Relaxed structures: Pnma PtGe(001) on Fm-3m Cu(100)

3 cells of PtGe(001) on 10 of Cu(100), with [100] along [01-3]; the film is strained by +1.3% and −2.0% in the plane and +0.8% along its normal. The learned potential PET-MAD placed the film on the substrate, for up to three pairs of terminations. DFT then relaxed up to 6 Å on each side of the interface, with the rest of the substrate held and the rest of the film rigid, and the same atoms of each slab alone.

The interface (70 Cu, 24 Ge and 24 Pt atoms), relaxed in r2SCAN+rVV10:
118
Lattice="2.5239 5.0479 0 -10.0957 5.0479 0 0 0 38.4" pbc="T T F"
Cu -2.524 2.523 7.56
Cu 0 2.523 7.56
Cu -7.572 5.047 7.56
Cu -5.048 5.047 7.56
Cu -2.524 5.047 7.56
Cu 0 5.047 7.56
Cu 2.524 5.047 7.56
Cu -7.572 7.571 7.56
Cu -5.048 7.571 7.56
Cu -2.524 7.571 7.56
Cu -1.263 1.261 9.278
Cu -6.311 3.784 9.278
Cu -3.787 3.784 9.278
Cu -1.263 3.784 9.278
Cu 1.261 3.785 9.278
Cu -8.834 6.308 9.278
Cu -6.31 6.308 9.278
Cu -3.787 6.308 9.278
Cu -1.263 6.308 9.278
Cu -6.31 8.832 9.278
Cu 0.001 0.001 11.055
Cu -5.047 2.525 11.055
Cu -2.523 2.525 11.055
Cu 0.001 2.525 11.055
Cu -7.571 5.049 11.055
Cu -5.047 5.049 11.055
Cu -2.523 5.049 11.055
Cu 0.001 5.049 11.055
Cu -7.571 7.573 11.055
Cu -5.047 7.573 11.055
Cu -1.262 1.262 12.809
Cu -6.31 3.786 12.809
Cu -3.786 3.786 12.809
Cu -1.262 3.786 12.809
Cu 1.262 3.786 12.809
Cu -8.834 6.31 12.809
Cu -6.31 6.31 12.809
Cu -3.786 6.31 12.809
Cu -1.262 6.31 12.809
Cu -6.31 8.834 12.809
Cu -0.012 2.531 14.566
Cu -2.546 2.561 14.598
Cu -7.556 5.016 14.613
Cu -5.055 5.029 14.609
Cu -10.081 5.063 14.573
Cu -2.54 5.072 14.594
Cu -0.017 5.081 14.573
Cu -7.562 7.548 14.55
Cu -5.035 7.525 14.6
Cu -2.528 7.571 14.602
Cu -1.28 1.307 16.326
Cu 1.26 3.812 16.265
Cu -1.266 3.852 16.344
Cu -8.796 6.341 16.33
Cu -6.338 8.737 16.308
Cu -6.291 3.706 16.403
Cu -3.802 3.819 16.426
Cu -6.313 6.262 16.434
Cu -3.797 6.274 16.443
Cu -1.282 6.351 16.396
Cu 2.487 5.036 17.938
Cu 0.129 2.686 18.016
Cu -7.694 4.849 18.017
Cu -2.474 2.565 18.095
Cu -2.496 5.099 18.223
Cu -0.032 5.113 18.203
Cu -5.035 7.465 18.241
Cu -5.168 5.02 18.308
Cu -2.504 7.545 18.262
Cu -7.516 7.639 18.284
Ge -0.832 1.388 19.687
Ge -3.751 3.883 19.927
Ge -7.095 5.862 19.959
Pt -1.211 3.773 20.215
Pt -6.497 3.324 20.384
Pt -6.912 9.665 20.436
Pt -0.668 6.544 20.505
Pt -8.791 7.468 20.753
Pt -4.981 5.647 21.191
Ge 0.745 4.691 21.608
Ge -2.735 6.492 21.717
Ge -5.975 7.93 21.772
Ge -2.446 2.616 22.668
Ge -9.195 5.838 22.707
Ge -5.903 4.037 22.824
Pt -0.042 3.13 23.442
Pt -3.432 4.834 23.517
Pt -6.764 6.447 23.545
Pt 1.206 5.706 24.029
Pt -2.103 7.332 24.13
Pt -5.555 9.023 24.147
Ge -1.224 4.955 24.745
Ge -4.595 6.642 24.814
Ge -7.99 8.33 24.765
Ge -0.544 2.175 25.892
Ge -3.91 3.858 25.892
Ge -7.275 5.54 25.892
Pt -0.467 6.52 26.548
Pt -3.832 8.202 26.548
Pt -7.197 9.885 26.548
Pt -1.733 3.997 27.174
Pt -5.099 5.68 27.174
Pt -8.464 7.363 27.174
Ge 0.704 4.662 27.831
Ge -2.662 6.344 27.831
Ge -6.027 8.027 27.831
Ge -2.492 2.478 29.019
Ge -5.857 4.161 29.019
Ge -9.222 5.843 29.019
Pt -0.06 3.128 29.67
Pt -3.425 4.811 29.67
Pt -6.79 6.494 29.67
Pt 1.176 5.604 30.089
Pt -2.189 7.286 30.089
Pt -5.554 8.969 30.089
Ge -1.232 5 30.887
Ge -4.598 6.682 30.887
Ge -7.963 8.365 30.887

The strained slab of Pnma PtGe(001) alone (24 Ge and 24 Pt atoms), relaxed in r2SCAN+rVV10:
48
Lattice="2.5239 5.0479 0 -10.0957 5.0479 0 0 0 25.6" pbc="T T F"
Ge -0.585 2.114 7.192
Ge -3.923 3.767 7.191
Ge -7.3 5.477 7.202
Pt -0.464 6.53 8.179
Pt -3.868 8.218 8.194
Pt -7.179 9.869 8.196
Pt -1.768 3.926 8.535
Pt -5.107 5.58 8.519
Pt -8.523 7.282 8.526
Ge 0.667 4.579 9.118
Ge -2.701 6.269 9.12
Ge -6.096 7.889 9.104
Ge -2.506 2.447 10.411
Ge -5.87 4.133 10.415
Ge -9.234 5.808 10.417
Pt -0.05 3.151 11.026
Pt -3.409 4.833 11.029
Pt -6.784 6.51 11.049
Pt 1.211 5.675 11.691
Pt -2.155 7.359 11.691
Pt -5.518 9.034 11.698
Ge -1.245 4.961 12.322
Ge -4.608 6.644 12.321
Ge -7.981 8.332 12.321
Ge -0.543 2.175 13.45
Ge -3.908 3.858 13.45
Ge -7.274 5.541 13.45
Pt -0.466 6.52 14.107
Pt -3.831 8.202 14.107
Pt -7.196 9.885 14.107
Pt -1.732 3.997 14.733
Pt -5.097 5.68 14.733
Pt -8.463 7.363 14.733
Ge 0.705 4.662 15.39
Ge -2.66 6.344 15.39
Ge -6.026 8.027 15.39
Ge -2.49 2.478 16.578
Ge -5.856 4.161 16.578
Ge -9.221 5.843 16.578
Pt -0.058 3.129 17.229
Pt -3.423 4.811 17.229
Pt -6.789 6.494 17.229
Pt 1.178 5.604 17.647
Pt -2.188 7.286 17.647
Pt -5.553 8.969 17.647
Ge -1.231 5 18.446
Ge -4.596 6.682 18.446
Ge -7.962 8.365 18.446
